Relaxed structures from a DFT study of a Si dangling bond (backed by three O) near the interface of SiO2 on Si(111) (model 2)

They can include metastable forms and reference structures, such as a clean host or a free molecule. Learned potentials proposed many of the starting structures, and made any amorphous part.

A periodic cell (H7O168Si366, charge -1), relaxed in HSE06:
541
Lattice="11.5491 13.3358 0 -11.5491 13.3358 0 0.6041 -0.0856 30.1759" pbc="T T T"
Si 2.178 3.252 0.807
Si -7.439 13.329 0.759
Si 4.109 13.33 0.758
Si 2.178 16.587 0.81
Si -1.718 3.321 0.947
Si 4.006 6.662 0.853
Si 0.192 6.862 0.918
Si -5.572 9.891 0.856
Si 5.975 9.891 0.857
Si -11.503 13.349 0.874
Si 0.045 13.35 0.876
Si -1.718 16.657 0.947
Si 4.006 19.998 0.854
Si 0.192 20.196 0.92
Si -3.684 6.614 1.026
Si 2.007 9.966 0.998
Si -5.527 16.632 1.005
Si 6.021 16.632 1.005
Si -3.685 19.95 1.026
Si 2.007 23.302 0.998
Si -1.605 9.931 1.084
Si -1.607 23.266 1.083
Si -3.719 13.345 1.16
Si 7.829 13.345 1.161
Si 2.071 5.529 1.545
Si -9.461 12.264 1.492
Si 2.088 12.264 1.492
Si 2.072 18.864 1.546
Si -7.542 8.875 1.647
Si 4.006 8.874 1.648
Si 0.221 2.216 1.659
Si -1.687 5.575 1.653
Si -3.628 8.855 1.713
Si -5.635 12.127 1.706
Si 5.913 12.128 1.706
Si -7.472 15.511 1.683
Si 4.077 15.511 1.684
Si 0.22 15.552 1.662
Si -5.635 18.866 1.719
Si -1.689 18.911 1.653
Si 5.915 18.867 1.719
Si -3.63 22.191 1.713
Si -1.768 12.178 1.781
Si 9.781 12.178 1.779
Si -3.619 15.578 1.86
Si 7.93 15.579 1.86
Si 0.224 8.889 2.088
Si 0.223 22.225 2.088
Si -9.448 12.228 3.924
Si 2.1 12.227 3.924
Si 0.203 2.204 4.03
Si -1.716 5.547 4.03
Si 2.095 5.523 3.957
Si -7.522 8.875 4.022
Si 4.027 8.875 4.023
Si -7.507 15.517 4.041
Si 0.203 15.539 4.032
Si 4.041 15.516 4.043
Si -1.716 18.883 4.03
Si 2.095 18.858 3.957
Si -3.654 8.876 4.071
Si -5.626 12.166 4.059
Si -1.75 12.195 4.116
Si 5.922 12.166 4.06
Si 9.799 12.195 4.114
Si -5.618 18.877 4.066
Si 5.932 18.877 4.065
Si -3.655 22.212 4.07
Si -3.654 15.557 4.171
Si 7.894 15.557 4.172
Si 0.199 8.867 4.35
Si 0.199 22.203 4.349
Si 0.195 4.423 4.821
Si -5.597 7.77 4.83
Si 5.951 7.77 4.831
Si -7.563 11.096 4.815
Si 3.985 11.095 4.817
Si -9.434 14.413 4.818
Si -5.595 14.401 4.846
Si 2.114 14.411 4.82
Si 5.954 14.401 4.847
Si -7.541 17.752 4.814
Si 0.195 17.758 4.821
Si 4.009 17.751 4.813
Si -3.661 4.465 4.855
Si -1.767 7.736 4.913
Si 2.156 7.712 4.871
Si -3.685 11.088 4.861
Si 0.21 11.145 4.881
Si 7.864 11.088 4.859
Si -1.715 14.428 4.868
Si 9.834 14.429 4.866
Si -3.662 17.801 4.854
Si 2.156 21.048 4.869
Si -1.767 21.072 4.911
Si 0.21 24.481 4.879
Si -3.664 4.447 7.207
Si 0.195 4.417 7.183
Si 2.138 7.732 7.215
Si -5.597 7.766 7.191
Si 5.95 7.766 7.192
Si -7.534 11.096 7.177
Si -3.672 11.09 7.204
Si 0.201 11.124 7.223
Si 4.013 11.095 7.179
Si 7.875 11.089 7.202
Si -9.433 14.41 7.187
Si -5.596 14.407 7.198
Si -1.725 14.421 7.218
Si 2.114 14.406 7.188
Si 5.951 14.406 7.199
Si 9.823 14.422 7.216
Si -7.528 17.755 7.18
Si -3.664 17.782 7.206
Si 0.195 17.751 7.182
Si 4.022 17.753 7.18
Si -1.761 21.077 7.248
Si 2.138 21.067 7.212
Si 0.201 24.46 7.22
Si -1.76 7.742 7.251
Si -1.738 3.315 7.97
Si 2.113 3.294 7.976
Si 0.194 6.637 7.976
Si 4.047 6.635 8
Si -3.692 6.654 8.02
Si -5.604 9.99 7.969
Si -1.734 9.989 7.972
Si 2.111 9.973 7.973
Si 5.944 9.99 7.971
Si -11.354 13.327 8.019
Si -7.515 13.306 8.001
Si -3.665 13.309 7.986
Si 0.194 13.325 8.025
Si 4.033 13.304 8.004
Si 7.883 13.309 7.983
Si -5.593 16.642 7.953
Si 2.113 16.627 7.973
Si 5.957 16.641 7.955
Si -1.738 16.65 7.971
Si -3.692 19.989 8.019
Si 0.193 19.971 7.972
Si 4.048 19.97 7.996
Si -1.735 23.325 7.967
Si 2.112 23.309 7.966
Si -1.738 3.304 10.323
Si 2.119 3.287 10.336
Si 0.194 6.639 10.326
Si 4.031 6.653 10.348
Si -5.587 9.992 10.324
Si -1.731 9.988 10.326
Si 2.115 9.986 10.32
Si 5.958 9.992 10.326
Si -3.669 13.302 10.342
Si 7.875 13.301 10.338
Si -5.589 16.639 10.313
Si -1.737 16.638 10.324
Si 2.119 16.616 10.331
Si 5.961 16.636 10.316
Si 0.192 19.971 10.321
Si 4.032 19.985 10.343
Si -1.734 23.324 10.32
Si 2.115 23.321 10.312
Si -3.69 6.65 10.364
Si -7.504 13.305 10.367
Si 0.187 13.308 10.372
Si 4.043 13.302 10.37
Si 11.737 13.312 10.363
Si -3.691 19.986 10.362
Si 0.182 2.195 11.128
Si -1.744 5.533 11.078
Si 2.114 5.51 11.104
Si -3.66 8.887 11.112
Si 0.197 8.871 11.094
Si 4.038 8.895 11.114
Si 7.887 8.887 11.11
Si -9.435 12.196 11.133
Si -1.749 12.201 11.143
Si 2.114 12.195 11.146
Si 9.801 12.205 11.128
Si -7.495 15.532 11.142
Si -3.664 15.524 11.107
Si 0.183 15.528 11.13
Si 4.054 15.529 11.144
Si 7.888 15.521 11.107
Si 2.114 18.84 11.092
Si -5.618 18.853 11.116
Si -1.746 18.867 11.076
Si 5.932 18.851 11.116
Si 0.196 22.205 11.079
Si 4.039 22.229 11.101
Si -5.582 12.191 11.172
Si 5.965 12.189 11.176
Si -1.752 5.53 13.413
Si 0.214 8.877 13.439
Si 2.107 18.823 13.436
Si -1.754 18.864 13.411
Si 0.211 22.207 13.421
Si 4.042 22.259 13.449
Si 0.179 2.183 13.479
Si 2.106 5.503 13.45
Si -3.645 8.881 13.464
Si 4.038 8.932 13.462
Si 7.899 8.882 13.461
Si -9.441 12.202 13.489
Si -1.755 12.198 13.504
Si 2.111 12.197 13.502
Si 9.788 12.204 13.485
Si -7.473 15.533 13.51
Si -3.657 15.52 13.463
Si 0.182 15.514 13.482
Si 4.075 15.526 13.512
Si 7.893 15.512 13.463
Si -5.646 18.857 13.457
Si 5.905 18.852 13.457
Si -5.57 12.177 13.552
Si 5.968 12.173 13.557
Si 2.149 21.061 14.13
Si 0.155 4.41 14.203
Si 2.15 7.739 14.167
Si -5.599 7.763 14.154
Si -1.706 7.751 14.18
Si 5.947 7.766 14.161
Si -9.417 14.433 14.234
Si 2.133 14.429 14.247
Si 0.153 17.743 14.198
Si -3.696 17.764 14.158
Si 7.858 17.757 14.151
Si -1.708 21.087 14.169
Si 0.165 24.427 14.231
Si 4.001 4.41 14.336
Si 0.171 11.092 14.267
Si -5.548 14.402 14.322
Si -1.746 14.422 14.308
Si 6.002 14.398 14.322
Si 9.809 14.418 14.313
Si 4.003 17.74 14.335
Si -7.534 11.134 14.357
Si -3.636 11.063 14.372
Si 4.012 11.133 14.394
Si 7.915 11.068 14.356
Si 2.2 21.027 16.444
Si 0.111 4.405 16.536
Si -1.637 7.72 16.509
Si 2.196 7.739 16.484
Si -5.587 7.783 16.472
Si 5.959 7.797 16.48
Si 0.113 17.731 16.531
Si -3.746 17.797 16.476
Si 7.805 17.781 16.466
Si -1.639 21.055 16.496
Si 0.179 11.081 16.618
Si -9.402 14.447 16.579
Si 2.148 14.432 16.595
Si 0.155 24.415 16.579
Si 3.974 4.397 16.731
Si 7.959 10.999 16.744
Si -5.474 14.394 16.698
Si -1.754 14.424 16.689
Si 6.059 14.383 16.696
Si 9.799 14.415 16.7
Si 3.973 17.716 16.732
Si -3.587 10.991 16.767
Si -7.552 11.18 16.76
Si 3.982 11.162 16.803
Si -3.637 6.682 17.156
Si -3.641 20.036 17.165
Si 2.045 23.218 17.238
Si -1.875 3.374 17.343
Si 0.305 6.607 17.259
Si -5.625 9.967 17.346
Si 5.939 9.981 17.344
Si -1.881 16.717 17.341
Si 0.297 19.936 17.253
Si 1.958 3.296 17.418
Si 4.106 6.669 17.389
Si 2.04 9.896 17.392
Si 0.227 13.335 17.36
Si 11.794 13.323 17.35
Si -5.582 16.65 17.38
Si 1.955 16.619 17.422
Si 5.971 16.637 17.377
Si 4.115 19.986 17.38
Si -1.624 9.835 17.513
Si -7.464 13.498 17.535
Si -1.637 23.171 17.499
Si -3.586 13.201 17.586
Si 7.956 13.198 17.582
Si 4.082 13.473 17.559
O -3.704 6.714 18.787
O -3.649 20.112 18.796
O 1.697 22.854 18.819
O 1.639 9.492 18.92
H -5.462 16.71 18.865
H 6.092 16.71 18.861
O 0.358 0.055 18.994
O 1.633 3.215 19.037
O -2.155 3.605 18.959
O 4.247 6.799 19.029
O 0.289 13.484 18.996
O 1.626 16.573 19.042
O -2.147 16.972 18.956
O 4.234 20.151 19.024
O -7.376 13.992 19.125
O 4.211 14.022 19.127
Si 0.537 6.646 19.586
Si -5.971 9.748 19.632
Si 5.54 9.77 19.619
Si 0.545 19.995 19.581
O 2.159 11.77 19.708
Si -1.386 9.083 19.798
O 3.968 9.843 19.802
Si -1.387 22.448 19.795
O -7.55 9.813 19.967
O -9.412 11.718 19.977
Si -3.279 13.28 19.977
Si 8.244 13.266 19.976
O -0.566 21.07 20.047
Si -3.968 7.566 20.111
O -0.603 7.685 20.057
O 6.174 8.366 20.144
O 9.059 14.629 20.132
O -2.515 14.67 20.126
Si -3.963 20.945 20.124
Si 2.426 23.472 20.128
O 0.273 5.16 20.218
O 1.961 7.099 20.197
O -5.384 8.335 20.154
Si 1.213 12.948 20.222
O 0.303 18.524 20.239
O 1.969 20.497 20.188
O -2.896 8.751 20.297
Si -10.365 12.972 20.31
Si -2.034 2.802 20.355
Si 0.817 3.638 20.372
Si 2.358 10.153 20.356
Si -2.044 16.171 20.354
Si 0.816 16.982 20.382
Si 3.489 20.028 20.45
O -2.871 22.117 20.351
Si 3.493 6.696 20.453
O -5.259 10.938 20.462
O 6.279 10.945 20.464
O -0.467 2.73 20.721
O -2.384 12.149 20.718
O 9.129 12.116 20.721
Si -7.73 14.01 20.714
Si 3.803 14.009 20.706
O -0.482 16.104 20.737
O -0.759 10.174 20.795
O -4.657 13.393 20.845
O 6.877 13.399 20.848
O 2.197 14.097 20.815
O -0.692 23.558 20.753
O 3.574 5.137 20.888
O -9.34 14.09 20.854
O 3.547 18.474 20.875
O -3.967 6.439 21.249
O -3.967 19.804 21.25
O -7.14 12.629 21.316
O 4.392 12.638 21.321
Si -5.59 12.199 21.404
Si 5.935 12.201 21.402
O 0.169 12.578 21.393
H 1.935 22.956 21.401
O 0.105 25.973 21.449
Si -1.08 11.579 21.501
Si 10.434 11.586 21.509
O -2.98 16.801 21.505
O 8.581 16.766 21.508
O 1.802 3.412 21.634
O -7.083 15.18 21.628
O 4.447 15.185 21.629
O 1.795 16.748 21.647
O 4.095 7.474 21.734
O 4.074 20.812 21.739
Si 2.834 4.515 22.178
Si 2.829 17.851 22.183
O 1.868 5.655 22.845
Si -3.971 6.451 22.847
O 1.871 19 22.848
Si -3.979 19.806 22.849
O -5.311 11.867 22.95
O -6.478 9.485 23.024
O 5.077 9.496 23.029
O 6.232 11.883 22.951
Si -6.673 15.861 23.05
Si 4.871 15.858 23.043
O -5.061 16.047 23.043
O 6.486 16.039 23.038
Si -3.629 16.803 22.987
Si 7.924 16.782 22.987
Si 4.811 7.906 23.1
O -1.308 11.348 23.079
O 10.24 11.301 23.081
O -7.569 17.227 23.138
O 3.991 17.241 23.131
Si 4.817 21.226 23.104
O -2.638 7.224 23.297
O -2.634 20.564 23.298
O -5.323 7.154 23.351
O 6.227 7.176 23.361
O -3.941 18.315 23.429
O 7.62 18.298 23.427
O -0.518 4.55 23.658
O -0.518 17.897 23.662
Si 0.669 5.636 23.922
Si -5.651 10.59 23.866
Si 5.895 10.605 23.864
Si 0.67 18.978 23.927
O -2.516 16.21 24.027
O 9.034 16.194 24.032
O -0.11 7.062 24.134
O -0.107 20.409 24.134
O -4.231 9.959 24.282
O 7.322 9.98 24.28
O 3.924 7.54 24.413
O -7.039 15.028 24.391
O 4.506 15.041 24.394
O 3.927 20.872 24.416
Si -1.104 3.39 24.646
Si -1.658 7.404 24.551
Si -0.856 11.589 24.604
Si -1.105 16.733 24.646
Si -1.659 20.744 24.554
Si -0.856 24.912 24.607
O 0.023 2.246 24.719
O 0.023 15.592 24.724
O -0.191 13.044 24.8
O 11.366 13.031 24.779
O -1.953 8.875 25.125
O -6.57 11.049 25.108
O 4.987 11.058 25.117
O -1.953 22.217 25.127
O 0.24 10.526 25.161
O 0.251 23.851 25.152
O 1.44 5.122 25.251
O -9.305 14.147 25.284
O 2.242 14.156 25.291
O 1.444 18.464 25.253
Si 0.628 0.938 25.432
Si -3.091 9.985 25.41
Si 8.454 9.99 25.411
O -2.249 11.375 25.445
Si 0.627 14.284 25.441
O 9.307 11.375 25.454
O -2.113 6.404 25.735
O -2.109 19.746 25.739
Si -7.85 14.717 25.758
Si 3.699 14.722 25.759
Si 3.905 7.54 26.027
Si 3.909 20.871 26.033
O -1.327 3.983 26.156
O 2.579 10.8 26.248
O -1.33 17.324 26.157
O 2.581 24.127 26.248
Si -7.388 10.537 26.406
Si 4.158 10.542 26.405
O 2.41 7.184 26.532
O 2.413 20.521 26.534
O -7.166 8.959 26.606
O 4.377 8.963 26.606
Si 1.022 10.556 26.575
Si 1.023 23.883 26.575
Si 1.583 5.811 26.697
O 4.904 6.454 26.68
O -6.941 13.717 26.658
O 4.609 13.722 26.659
O -8.1 16.009 26.702
O 3.451 16.014 26.705
Si 1.584 19.148 26.702
O 4.906 19.784 26.682
Si -1.38 5.465 26.81
O -3.939 9.739 26.771
O 7.608 9.74 26.772
Si -1.379 18.803 26.814
O 0.335 1.013 27.021
O 0.337 14.362 27.031
O 0.072 6.051 27.19
O 0.074 19.388 27.193
O 0.757 9.208 27.449
O 0.757 22.537 27.449
O 0.469 11.779 27.462
O 0.461 25.106 27.453
O -4.584 12.793 27.599
O 6.963 12.793 27.6
O 2.346 4.834 27.708
O -6.8 11.336 27.676
O 4.744 11.339 27.68
O -1.815 13.098 27.687
O 9.732 13.096 27.69
O 2.349 18.172 27.712
Si -6.21 12.839 27.809
Si 5.336 12.84 27.809
Si 11.332 13.148 27.943
Si -0.214 13.154 27.945
Si 3.413 3.656 27.972
Si 3.414 16.992 27.978
Si 5.313 5.893 28.135
Si 5.316 19.227 28.14
O -2.202 5.527 28.202
O -6.665 17.662 28.175
O 4.886 17.661 28.184
O -2.202 18.865 28.204
O -4.656 6.109 28.31
O -4.657 19.444 28.309
Si -3.667 9.6 28.354
Si 7.878 9.6 28.356
Si -3.167 12.565 28.381
Si 8.379 12.565 28.383
O -2.903 8.164 28.495
O -2.906 21.501 28.495
O -2.91 10.988 28.744
O 8.636 10.988 28.746
Si -3.23 6.603 28.893
Si -3.234 19.94 28.893
H -1.691 3.782 29.022
Si 0.796 8.957 29.045
H -1.691 17.119 29.024
Si 0.796 22.29 29.047
O 2.947 2.941 29.346
O -6.6 13.361 29.295
O 4.95 13.365 29.296
O 2.944 16.277 29.349
O 4.585 6.649 29.372
O -4.939 9.576 29.372
O 6.607 9.576 29.374
O 4.586 19.987 29.372
O -1.155 3.125 29.479
O 0.79 7.388 29.53
O 0.251 13.38 29.462
O 11.807 13.373 29.457
O -1.154 16.463 29.48
O 0.791 20.721 29.531
O 2.177 9.644 29.587
O 2.176 22.98 29.585
O -0.516 9.689 29.68
O -3.285 13.437 29.719
O 8.263 13.439 29.72
H -4.814 16.511 29.697
H 6.735 16.509 29.698
O -0.517 23.023 29.678
